Relaxed structures from a DFT study of gaseous WSF; name: fluorosulfidotungsten

They can include metastable forms and fragments. An ion may have rearranged or come apart. Learned potentials proposed many of the starting structures.

The neutral form of WSF (1 F, 1 S and 1 W atoms, quartet), relaxed in ωB97X-D3(BJ):
3
pbc="F F F"
W -0.199 0.267 -0.189
S -0.926 -1.711 -0.28
F 1.125 1.445 0.469

The cation of WSF (1 F, 1 S and 1 W atoms, charge +1, triplet), relaxed in ωB97X-D3(BJ):
3
pbc="F F F"
W -0.453 0.474 -0.316
S -0.631 -1.552 -0.119
F 1.083 1.078 0.435

The anion of WSF (1 F, 1 S and 1 W atoms, charge -1, triplet), relaxed in ωB97X-D3(BJ):
3
pbc="F F F"
W 0.037 0.062 0.01
S -1.078 -1.747 -0.334
F 1.04 1.685 0.324
